Relaxed structures from a DFT study of these cases:
- a Ga dangling bond (backed by three N) with added Cl near the interface of SiO2 on the polar faces of GaN
- a Ga dangling bond (backed by three N) near the interface of SiO2 on the polar faces of GaN

They can include metastable forms and reference structures, such as a clean host or a free molecule. Learned potentials proposed many of the starting structures, and made any amorphous part.

A periodic cell (ClGa79H5N75O73Si33), relaxed in r2SCAN:
266
Lattice="11.4786 0 0 -0.4415 11.4701 0 0.483 -0.349 25.1699" pbc="T T T"
N 2.256 8.874 0.43
N 8.428 7.234 0.487
N 4.555 11.132 0.592
N 9.334 4.211 0.697
N 6.209 4.909 0.741
N 3.182 5.762 0.712
N 0.075 6.506 0.712
N 5.377 8.031 0.676
N 1.84 0.48 0.846
N 0.967 3.497 0.846
N 10.667 9.59 0.819
N 7.68 10.368 0.811
N 10.268 1.217 0.902
N 7.149 1.949 0.891
N 4.066 2.756 0.967
Ga 10.21 7.762 1.246
Ga 4.033 9.367 1.208
Ga 3.677 0.91 1.331
Ga 7.971 5.467 1.26
Ga 1.837 7.085 1.261
Ga 7.16 8.569 1.313
Ga 0.983 10.113 1.321
Ga 6.72 0.132 1.37
Ga 8.927 2.459 1.429
Ga 2.718 4.027 1.439
Ga 11.076 4.765 1.358
Ga 4.955 6.228 1.371
Ga 0.519 1.731 1.494
Ga 5.837 3.215 1.526
Ga 9.405 10.913 1.479
N 1.844 7.069 3.245
N 10.193 7.801 3.236
N 4.039 9.34 3.212
N 6.699 0.146 3.331
N 3.631 0.921 3.316
N 11.09 4.75 3.316
N 8 5.528 3.254
N 4.931 6.282 3.313
N 7.134 8.562 3.268
N 0.969 10.094 3.279
N 0.53 1.708 3.412
N 8.892 2.468 3.38
N 5.816 3.223 3.439
N 2.715 4.008 3.372
N 9.356 10.872 3.403
Ga 1.865 0.408 3.947
Ga 0.063 6.55 3.897
Ga 8.448 7.292 3.936
Ga 5.36 8.074 3.923
Ga 2.296 8.835 3.925
Ga 10.682 9.567 3.933
Ga 4.49 11.106 3.948
Ga 10.23 1.199 4.004
Ga 7.132 1.925 4.005
Ga 4.032 2.706 4.001
Ga 0.946 3.504 3.993
Ga 9.315 4.27 3.956
Ga 6.258 5.028 3.991
Ga 3.163 5.8 3.956
Ga 7.573 10.339 3.965
N 1.845 0.414 5.896
N 10.219 1.194 5.945
N 7.104 1.939 5.942
N 0.941 3.492 5.924
N 9.301 4.276 5.907
N 6.235 5.035 5.945
N 3.168 5.792 5.909
N 0.057 6.549 5.87
N 8.434 7.31 5.902
N 5.361 8.07 5.9
N 2.29 8.838 5.889
N 10.677 9.585 5.885
N 7.556 10.344 5.922
N 4.482 11.114 5.912
N 4.022 2.72 5.954
Ga 0.531 1.693 6.536
Ga 8.87 2.479 6.523
Ga 11.081 4.756 6.519
Ga 1.83 7.051 6.514
Ga 10.201 7.817 6.527
Ga 0.957 10.112 6.528
Ga 9.336 10.853 6.516
Ga 6.683 0.155 6.577
Ga 3.599 0.919 6.558
Ga 5.799 3.244 6.571
Ga 2.697 4.018 6.559
Ga 7.989 5.542 6.597
Ga 4.916 6.304 6.607
Ga 7.112 8.572 6.591
Ga 4.053 9.338 6.566
N 8.843 2.478 8.447
N 6.682 0.165 8.537
N 3.595 0.93 8.512
N 0.536 1.68 8.483
N 5.789 3.262 8.524
N 2.67 4.032 8.506
N 11.071 4.728 8.459
N 1.824 7.041 8.459
N 10.182 7.832 8.485
N 4.051 9.344 8.531
N 0.958 10.128 8.485
N 9.336 10.853 8.455
N 7.967 5.549 8.563
N 4.905 6.309 8.598
N 7.097 8.578 8.57
Ga 10.194 1.207 8.987
Ga 0.035 6.524 9.016
Ga 4 2.751 9.088
Ga 0.917 3.463 9.149
Ga 9.3 4.238 9.116
Ga 2.261 8.826 9.073
Ga 10.68 9.614 9.115
Ga 1.847 0.421 9.188
Ga 7.103 1.969 9.154
Ga 3.132 5.786 9.207
Ga 8.434 7.322 9.218
Ga 7.591 10.369 9.169
Ga 4.473 11.136 9.169
Ga 6.211 5.019 9.269
Ga 5.344 8.086 9.29
N 10.164 1.234 10.865
N 0.008 6.504 10.92
N 3.949 2.802 10.982
N 9.283 4.215 11.033
N 2.241 8.792 10.992
N 7.074 1.974 11.111
N 0.87 3.406 11.118
N 10.731 9.635 11.087
N 7.658 10.395 11.119
N 1.886 0.426 11.224
N 3.091 5.801 11.208
N 8.448 7.333 11.218
N 4.458 11.156 11.152
N 6.181 5.006 11.289
N 5.32 8.133 11.328
Ga 11.043 4.735 11.627
Ga 1.701 7.06 11.557
Ga 10.274 7.827 11.63
Ga 9.461 10.968 11.604
Ga 6.718 0.178 11.739
Ga 3.689 1.068 11.726
Ga 0.392 1.58 11.656
Ga 8.871 2.444 11.684
Ga 5.684 3.154 11.767
Ga 2.618 3.975 11.828
Ga 8.016 5.485 11.802
Ga 3.887 9.419 11.753
Ga 7.158 8.658 11.913
Ga 1.044 10.07 11.863
Ga 4.858 6.305 11.986
O 11.088 0.352 13.113
O 4.922 2.068 13.241
H 2.593 3.838 13.346
O 2.398 9.968 13.282
O 9.095 2.031 13.446
O 11.126 5.172 13.374
O 6.715 -0.096 13.502
O 8.442 5.254 13.528
Cl 0.184 8.066 13.486
O 7.367 8.952 13.702
O 4.864 6.232 13.81
Si 9.971 0.926 14.223
Si 9.838 5.282 14.324
Si 7.176 10.4 14.409
O 8.659 11.082 14.631
Si 5.041 2.431 14.847
O 3.252 8 14.805
O 6.194 3.595 14.914
Si 2.694 9.512 14.855
Si 4.008 6.592 15.128
O 3.851 10.565 15.142
O 3.573 2.923 15.327
O 2.829 5.476 15.335
O 9.84 6.641 15.251
O 9.938 4.062 15.364
O 10.734 1.561 15.497
O 5.514 1.246 15.836
O 1.001 3.492 15.785
O 6.368 10.357 15.825
Si 2.532 4 15.947
O 7.538 5.734 16.048
O 1.544 9.601 15.99
Si 10.947 3.063 16.098
Si 4.977 11.125 16.13
Si 6.916 4.225 16.23
Si 8.73 6.819 16.404
O 4.875 6.751 16.523
O 8.398 8.413 16.605
O 7.939 3.152 16.875
O 10.618 9.867 16.85
O 5.718 4.415 17.315
Si 0.661 9.584 17.357
O 2.772 4.078 17.518
Si 9.153 9.561 17.489
O 4.443 10.8 17.611
O 10.457 3.097 17.658
Si 5.394 5.914 17.848
O 8.248 10.89 17.759
O 9.279 6.37 17.865
Si 8.904 3.09 18.187
O 0.736 8.167 18.18
O 1.166 10.77 18.367
O 6.741 6.404 18.657
Si 2.878 4.862 18.904
O 4.187 5.827 18.916
O 8.659 1.733 19.007
O 9.498 9.055 18.997
Si 8.154 0.211 19.097
O 1.58 5.796 19.13
Si 8.268 5.929 19.059
Si 5.033 -0.212 19.153
O 8.474 4.319 19.17
O 6.576 0.185 19.31
O 4.168 1.142 19.381
Si 1.101 7.289 19.516
Si 1.345 -0.152 19.889
O 3.032 3.667 19.959
O 1.737 1.402 20.12
O 4.148 9.988 20.078
O 2.339 8.033 20.239
O 10.835 11.058 20.237
Si 3.208 2.102 20.281
Si 9.614 10.01 20.315
O 8.698 6.628 20.446
O 8.305 10.935 20.411
O 11.329 7.07 20.554
Si 2.93 9.359 20.951
O 1.771 10.486 20.966
Si 9.901 7.323 21.279
O 9.747 8.923 21.483
O 3.899 2.201 21.733
O 5.324 0.053 22.333
O 3.229 8.942 22.498
Si 4.806 1.481 22.834
O 9.707 6.739 22.814
O 5.736 8.967 23.392
O 4.89 4.471 23.507
O 11.052 4.574 23.546
O 1.083 7.66 23.496
O 6.024 2.243 23.595
O 9.735 2.24 23.615
O 8.337 4.431 23.619
O 2.301 5.067 23.55
O 6.976 6.585 23.633
O 1.095 1.219 23.728
O 7.763 -0.233 23.782
O 4.271 6.914 23.787
Si 2.241 8.72 23.782
O 8.348 8.655 23.756
Ga 5.579 10.702 23.772
O 9.894 10.681 23.811
Ga 0.729 5.909 23.923
Si 8.538 7.069 23.901
O 1.586 10.218 23.852
O 3.682 1.017 23.979
Si 9.76 3.779 24.042
Ga 6.579 4.018 23.965
Ga 10.828 0.92 24.099
Si 3.752 5.396 24.083
Si 5.727 7.566 24.072
Si 8.426 10.183 24.208
Si 2.272 0.29 24.257
H 7.597 1.574 25.034
H 1.461 3.098 24.992
H 11.098 9.362 24.972
H 4.632 2.445 25.123

A periodic cell (ClGa79H5N75O73Si33, charge +2), relaxed in r2SCAN:
266
Lattice="11.4786 0 0 -0.4415 11.4701 0 0.483 -0.349 25.1699" pbc="T T T"
N 2.303 8.892 0.439
N 8.459 7.25 0.53
N 4.6 11.16 0.6
N 9.384 4.229 0.71
N 6.251 4.93 0.747
N 3.224 5.782 0.726
N 0.117 6.526 0.727
N 5.414 8.06 0.691
N 10.716 9.611 0.833
N 7.729 10.399 0.847
N 1.896 0.509 0.851
N 10.321 1.233 0.909
N 7.202 1.974 0.893
N 1.016 3.52 0.855
N 4.116 2.774 0.967
Ga 4.076 9.397 1.204
Ga 3.729 0.933 1.333
Ga 8.015 5.477 1.265
Ga 1.881 7.109 1.257
Ga 10.257 7.783 1.251
Ga 7.199 8.598 1.325
Ga 1.036 10.138 1.313
Ga 6.764 0.162 1.369
Ga 8.982 2.477 1.426
Ga 2.769 4.047 1.436
Ga 11.124 4.786 1.361
Ga 5.002 6.251 1.366
Ga 0.57 1.754 1.49
Ga 5.888 3.236 1.518
Ga 9.461 10.937 1.489
N 4.1 9.372 3.221
N 6.763 0.178 3.342
N 3.692 0.948 3.329
N 11.156 4.779 3.332
N 8.068 5.549 3.265
N 4.995 6.31 3.318
N 1.906 7.101 3.254
N 10.26 7.831 3.255
N 7.198 8.59 3.285
N 1.032 10.126 3.288
N 0.594 1.736 3.42
N 8.962 2.492 3.388
N 5.883 3.246 3.439
N 2.778 4.035 3.379
N 9.428 10.902 3.422
Ga 1.925 0.438 3.942
Ga 3.225 5.832 3.939
Ga 0.131 6.58 3.892
Ga 8.514 7.314 3.927
Ga 5.422 8.104 3.908
Ga 2.361 8.868 3.916
Ga 10.75 9.597 3.935
Ga 4.557 11.135 3.94
Ga 10.299 1.23 4.007
Ga 7.204 1.955 3.999
Ga 4.101 2.736 3.985
Ga 1.011 3.53 3.988
Ga 9.382 4.292 3.953
Ga 6.326 5.052 3.972
Ga 7.643 10.372 3.954
N 1.916 0.45 5.914
N 7.198 1.975 5.949
N 4.106 2.757 5.949
N 1.018 3.523 5.938
N 9.385 4.298 5.919
N 6.322 5.061 5.935
N 3.244 5.833 5.906
N 0.145 6.585 5.89
N 8.519 7.332 5.909
N 5.441 8.106 5.898
N 2.369 8.88 5.901
N 10.76 9.622 5.908
N 7.649 10.382 5.922
N 4.565 11.148 5.922
N 10.305 1.23 5.968
Ga 3.678 0.959 6.523
Ga 0.608 1.731 6.544
Ga 8.959 2.509 6.538
Ga 5.887 3.274 6.547
Ga 2.782 4.056 6.523
Ga 11.159 4.792 6.503
Ga 1.92 7.097 6.506
Ga 10.282 7.851 6.512
Ga 7.201 8.609 6.548
Ga 4.135 9.371 6.549
Ga 1.04 10.146 6.523
Ga 9.42 10.894 6.517
Ga 6.776 0.191 6.551
Ga 8.073 5.561 6.58
Ga 5.006 6.331 6.559
N 6.792 0.202 8.519
N 3.68 0.977 8.492
N 0.632 1.735 8.539
N 8.954 2.508 8.488
N 5.888 3.288 8.512
N 2.769 4.082 8.479
N 11.157 4.782 8.464
N 1.937 7.11 8.488
N 10.278 7.872 8.497
N 7.207 8.62 8.531
N 1.056 10.168 8.523
N 9.437 10.901 8.481
N 8.067 5.557 8.569
N 5.019 6.329 8.552
N 4.153 9.377 8.55
Ga 10.289 1.237 9.04
Ga 4.096 2.796 9.047
Ga 0.144 6.571 8.973
Ga 7.197 2 9.142
Ga 1.024 3.554 9.107
Ga 9.405 4.266 9.14
Ga 2.371 8.892 9.095
Ga 10.766 9.658 9.101
Ga 4.579 11.202 9.098
Ga 1.958 0.465 9.151
Ga 6.302 5.04 9.24
Ga 3.258 5.824 9.151
Ga 8.509 7.343 9.153
Ga 5.48 8.087 9.203
Ga 7.685 10.402 9.159
N 4.037 2.846 10.938
N 0.158 6.585 10.903
N 10.31 1.25 10.96
N 7.173 2.004 11.108
N 0.986 3.555 11.117
N 9.417 4.242 11.099
N 3.238 5.853 11.146
N 2.395 8.912 11.135
N 10.827 9.636 11.111
N 7.751 10.42 11.109
N 4.556 11.231 11.065
N 8.528 7.342 11.164
N 5.494 8.103 11.244
N 1.987 0.48 11.34
N 6.268 5.029 11.282
Ga 10.321 7.846 11.433
Ga 0.559 1.739 11.479
Ga 1.89 7.106 11.474
Ga 4.199 9.442 11.499
Ga 11.151 4.862 11.643
Ga 6.82 0.209 11.731
Ga 3.819 1.13 11.743
Ga 8.964 2.45 11.741
Ga 5.775 3.182 11.725
Ga 9.516 10.964 11.706
Ga 2.77 4.05 11.796
Ga 8.088 5.511 11.766
Ga 1.061 10.141 11.841
Ga 7.277 8.682 11.897
Ga 4.965 6.33 11.995
O 4.911 2.03 13.174
O 10.711 -0.098 13.342
H 2.734 3.961 13.313
O 8.895 1.829 13.443
O 11.116 5.68 13.387
O 6.026 11.082 13.381
O 8.451 5.356 13.511
Cl 0.504 7.628 13.642
O 7.411 8.871 13.701
O 1.283 9.351 13.71
O 4.786 6.296 13.813
Si 9.696 0.732 14.333
Si 9.789 5.413 14.372
Si 6.921 10.239 14.437
Si 4.949 2.362 14.794
O 6.089 3.529 14.89
O 3.137 7.941 14.946
O 3.341 10.563 14.907
O 8.201 11.118 14.936
O 10.025 4.016 15.1
Si 2.339 9.314 15.079
Si 3.931 6.523 15.166
O 3.486 2.842 15.278
O 2.759 5.382 15.296
O 9.767 6.665 15.393
O 10.566 1.476 15.482
O 5.353 1.071 15.663
O 0.94 3.356 15.711
O 5.862 10.039 15.666
Si 2.449 3.909 15.929
Si 4.578 10.985 15.949
Si 10.866 2.98 16.014
O 7.442 5.674 16.015
Si 6.811 4.169 16.208
O 1.423 9.413 16.352
Si 8.564 6.787 16.478
O 4.772 6.627 16.569
O 8.162 8.355 16.633
O 7.893 3.116 16.761
O 10.407 9.783 16.859
O 5.633 4.307 17.315
O 4.037 10.752 17.445
O 2.646 4.009 17.499
Si 8.925 9.521 17.49
O 10.343 3.102 17.555
Si 0.371 9.516 17.575
O 7.964 10.805 17.685
Si 5.264 5.78 17.904
O 9.12 6.335 17.922
Si 8.797 3.018 18.117
O 0.433 8.109 18.373
O 0.813 10.756 18.525
O 6.604 6.279 18.71
O 8.499 1.643 18.885
Si 2.695 4.764 18.915
Si 4.732 -0.237 18.989
Si 7.883 0.156 19.003
O 4.049 5.667 18.951
O 9.298 9.071 19.005
O 6.288 0.162 19.082
O 8.357 4.214 19.129
O 1.412 5.726 19.11
Si 8.137 5.824 19.113
O 3.881 1.118 19.244
Si 0.954 7.193 19.613
O 2.736 3.561 19.963
O 3.874 10.006 19.976
Si 1.075 -0.236 20.084
O 2.263 7.896 20.246
Si 3.04 2.021 20.31
O 7.991 10.887 20.344
O 1.589 1.267 20.379
Si 9.333 9.992 20.353
O 10.55 11.055 20.433
O 8.594 6.487 20.503
O 11.225 6.996 20.689
Si 2.772 9.275 20.929
O 1.489 10.255 21.034
Si 9.762 7.263 21.322
O 9.471 8.85 21.467
O 3.942 2.172 21.638
O 5.341 0.05 22.318
O 3.215 8.906 22.45
Si 4.835 1.494 22.787
O 9.667 6.726 22.869
O 5.729 8.986 23.4
O 6.056 2.262 23.54
O 4.912 4.483 23.519
O 1.089 7.689 23.535
O 9.769 2.246 23.637
O 8.366 4.434 23.643
O 11.082 4.591 23.551
O 2.325 5.085 23.568
O 1.129 1.225 23.735
O 6.978 6.587 23.667
O 7.798 -0.22 23.803
O 4.284 6.936 23.807
Si 2.277 8.726 23.78
O 8.331 8.66 23.834
Ga 5.612 10.728 23.76
O 9.925 10.675 23.822
Ga 0.752 5.929 23.925
O 1.669 10.241 23.868
O 3.712 1.074 23.953
Si 9.796 3.79 24.049
Ga 6.605 4.026 23.952
Si 8.529 7.075 23.961
Ga 10.865 0.919 24.095
Si 3.777 5.413 24.093
Si 5.74 7.589 24.086
Si 8.457 10.197 24.24
Si 2.325 0.319 24.257
H 7.66 1.596 25.035
H 1.508 3.125 25
H 11.142 9.379 24.985
H 4.672 2.455 25.119

A periodic cell (ClGa79H5N75O73Si33, charge +2), relaxed in r2SCAN:
266
Lattice="11.4786 0 0 -0.4415 11.4701 0 0.483 -0.349 25.1699" pbc="T T T"
N 8.431 7.233 0.509
N 2.264 8.878 0.451
N 4.56 11.139 0.598
N 9.348 4.214 0.71
N 3.189 5.764 0.727
N 0.086 6.509 0.726
N 5.381 8.038 0.692
N 6.215 4.913 0.754
N 10.678 9.593 0.83
N 7.689 10.373 0.83
N 1.857 0.492 0.851
N 10.281 1.218 0.913
N 7.161 1.955 0.898
N 0.978 3.502 0.858
N 4.076 2.756 0.972
Ga 10.22 7.766 1.248
Ga 4.042 9.376 1.213
Ga 3.689 0.914 1.339
Ga 7.98 5.465 1.264
Ga 1.846 7.089 1.27
Ga 7.168 8.574 1.32
Ga 0.992 10.124 1.323
Ga 6.728 0.138 1.367
Ga 8.94 2.461 1.43
Ga 2.73 4.029 1.444
Ga 11.088 4.769 1.364
Ga 4.964 6.233 1.377
Ga 0.531 1.736 1.496
Ga 5.846 3.217 1.527
Ga 9.417 10.916 1.483
N 10.215 7.807 3.247
N 4.056 9.347 3.225
N 6.716 0.151 3.338
N 3.648 0.926 3.333
N 11.111 4.756 3.331
N 8.021 5.531 3.264
N 4.947 6.288 3.328
N 1.862 7.075 3.261
N 7.152 8.566 3.281
N 0.987 10.101 3.289
N 0.549 1.713 3.424
N 8.912 2.471 3.389
N 5.832 3.225 3.448
N 2.733 4.013 3.386
N 9.378 10.875 3.414
Ga 1.881 0.412 3.947
Ga 0.081 6.557 3.897
Ga 8.471 7.296 3.93
Ga 5.379 8.082 3.919
Ga 2.314 8.844 3.924
Ga 10.702 9.572 3.935
Ga 4.511 11.11 3.946
Ga 10.249 1.202 4.001
Ga 7.153 1.928 3.997
Ga 4.05 2.712 4
Ga 0.966 3.509 3.994
Ga 9.335 4.273 3.953
Ga 6.279 5.032 3.979
Ga 3.179 5.805 3.955
Ga 7.596 10.346 3.958
N 1.868 0.416 5.91
N 7.134 1.943 5.945
N 0.969 3.498 5.943
N 9.33 4.279 5.916
N 6.266 5.038 5.945
N 3.188 5.799 5.927
N 0.086 6.557 5.886
N 8.469 7.314 5.907
N 5.39 8.079 5.911
N 2.316 8.848 5.902
N 10.707 9.589 5.899
N 7.59 10.353 5.926
N 4.511 11.118 5.926
N 10.245 1.197 5.955
N 4.046 2.729 5.974
Ga 3.624 0.92 6.539
Ga 0.553 1.695 6.524
Ga 8.899 2.482 6.515
Ga 5.835 3.248 6.548
Ga 11.105 4.767 6.508
Ga 1.853 7.069 6.511
Ga 10.231 7.825 6.53
Ga 0.983 10.114 6.534
Ga 9.369 10.856 6.515
Ga 6.718 0.16 6.562
Ga 2.721 4.027 6.554
Ga 8.02 5.55 6.582
Ga 4.948 6.307 6.573
Ga 7.152 8.58 6.568
Ga 4.076 9.343 6.562
N 6.726 0.171 8.538
N 3.625 0.93 8.513
N 0.563 1.685 8.489
N 8.879 2.481 8.45
N 5.831 3.263 8.52
N 11.1 4.739 8.466
N 1.855 7.072 8.479
N 10.227 7.837 8.505
N 0.992 10.131 8.511
N 9.38 10.854 8.472
N 2.7 4.045 8.555
N 8.002 5.556 8.561
N 4.944 6.308 8.578
N 7.157 8.586 8.555
N 4.084 9.345 8.558
Ga 10.222 1.207 8.988
Ga 4.055 2.738 9.028
Ga 0.073 6.53 9.028
Ga 7.146 1.971 9.142
Ga 0.916 3.464 9.102
Ga 9.327 4.242 9.103
Ga 2.289 8.844 9.113
Ga 10.717 9.616 9.137
Ga 4.521 11.15 9.133
Ga 1.872 0.427 9.176
Ga 6.252 5.023 9.234
Ga 3.171 5.842 9.152
Ga 8.481 7.325 9.209
Ga 5.419 8.077 9.217
Ga 7.633 10.374 9.158
N 10.2 1.243 10.875
N 0.065 6.496 10.933
N 4.001 2.779 10.97
N 9.32 4.216 11.023
N 7.105 1.981 11.119
N 2.303 8.821 11.083
N 10.783 9.632 11.141
N 7.698 10.404 11.122
N 4.514 11.167 11.149
N 1.911 0.445 11.204
N 0.906 3.411 11.175
N 3.131 5.84 11.246
N 8.501 7.329 11.225
N 5.425 8.098 11.25
N 6.213 5.004 11.264
Ga 2.665 4.021 11.395
Ga 4.048 9.373 11.549
Ga 11.054 4.755 11.644
Ga 10.323 7.818 11.642
Ga 9.498 10.971 11.609
Ga 6.774 0.185 11.745
Ga 3.691 1.028 11.696
Ga 0.417 1.567 11.683
Ga 8.908 2.455 11.69
Ga 5.737 3.171 11.73
Ga 1.714 7.097 11.669
Ga 8.05 5.484 11.78
Ga 7.226 8.659 11.897
Ga 1.069 10.121 11.925
Ga 4.94 6.319 11.958
O 11.138 0.399 13.133
O 4.806 2.133 13.258
O 11.082 5.039 13.419
O 6.744 0.013 13.528
O 9.113 2.045 13.455
O 8.389 5.189 13.516
Cl 0.26 7.84 13.514
O 2.013 10.164 13.508
O 7.298 8.992 13.684
O 4.955 6.316 13.778
Si 9.989 0.934 14.224
Si 9.772 5.235 14.332
Si 7.182 10.44 14.398
O 3.064 7.908 14.639
O 8.693 11.066 14.58
Si 5.091 2.345 14.831
Si 2.572 9.461 14.859
O 6.123 3.562 14.969
O 2.887 5.311 14.986
Si 3.971 6.603 15.013
O 3.921 10.316 15.06
O 9.771 6.619 15.223
O 9.843 4.055 15.419
O 10.703 1.556 15.536
O 3.463 2.785 15.509
O 5.32 1.133 15.833
O 0.918 3.498 15.802
O 6.405 10.397 15.832
Si 2.378 4.128 15.93
O 7.466 5.749 16.034
Si 10.842 3.053 16.147
Si 4.93 10.975 16.109
H 3.302 2.07 16.151
O 1.625 9.514 16.157
Si 6.856 4.253 16.276
Si 8.685 6.824 16.399
O 4.7 6.735 16.48
O 8.389 8.422 16.607
O 7.851 3.16 16.912
O 10.64 9.816 16.857
O 5.619 4.456 17.309
O 2.693 4.394 17.431
Si 0.652 9.526 17.451
Si 9.166 9.559 17.499
O 4.355 10.685 17.573
O 10.375 3.096 17.703
O 8.292 10.913 17.74
Si 5.313 5.968 17.833
O 9.223 6.349 17.853
Si 8.814 3.101 18.236
O 0.692 8.103 18.256
O 1.126 10.729 18.45
O 6.683 6.456 18.595
Si 2.858 4.926 18.948
O 4.151 5.904 18.95
O 8.561 1.739 19.031
O 9.498 9.071 19.013
Si 8.124 0.192 19.074
Si 8.196 5.959 19.057
Si 4.551 11.173 19.117
O 6.54 0.095 19.197
O 8.37 4.343 19.187
O 4.135 1.07 19.306
O 1.542 5.766 19.302
Si 1.046 7.274 19.623
O 3.087 3.588 19.775
Si 1.318 -0.163 19.965
O 1.732 1.397 20.132
O 4.121 9.937 20.076
Si 3.226 2.054 20.24
O 2.278 8.037 20.321
Si 9.577 10.017 20.345
O 10.811 11.055 20.323
O 8.619 6.662 20.436
O 8.262 10.938 20.399
O 11.255 7.058 20.614
Si 2.914 9.357 21.004
O 1.781 10.511 21.034
Si 9.82 7.325 21.306
O 9.666 8.924 21.506
O 3.95 2.207 21.664
O 5.325 0.053 22.322
O 3.245 8.949 22.538
Si 4.816 1.489 22.814
O 9.655 6.72 22.822
O 5.738 8.968 23.402
O 4.889 4.469 23.517
O 1.088 7.664 23.515
O 6.031 2.247 23.581
O 9.738 2.242 23.63
O 8.34 4.436 23.642
O 11.052 4.587 23.554
O 2.304 5.063 23.56
O 1.094 1.22 23.733
O 6.96 6.576 23.657
O 7.765 -0.233 23.797
O 4.265 6.918 23.806
O 8.336 8.647 23.792
Si 2.246 8.722 23.813
Ga 5.581 10.707 23.766
O 9.895 10.676 23.823
O 3.674 1.046 23.947
Ga 0.737 5.91 23.932
Si 8.518 7.059 23.929
O 1.592 10.22 23.877
Ga 6.581 4.021 23.968
Ga 10.829 0.917 24.104
Si 9.766 3.783 24.052
Si 3.753 5.396 24.096
Si 5.72 7.57 24.087
Si 8.427 10.181 24.223
Si 2.28 0.3 24.256
H 7.612 1.581 25.041
H 1.473 3.104 25.003
H 11.108 9.367 24.982
H 4.637 2.441 25.126
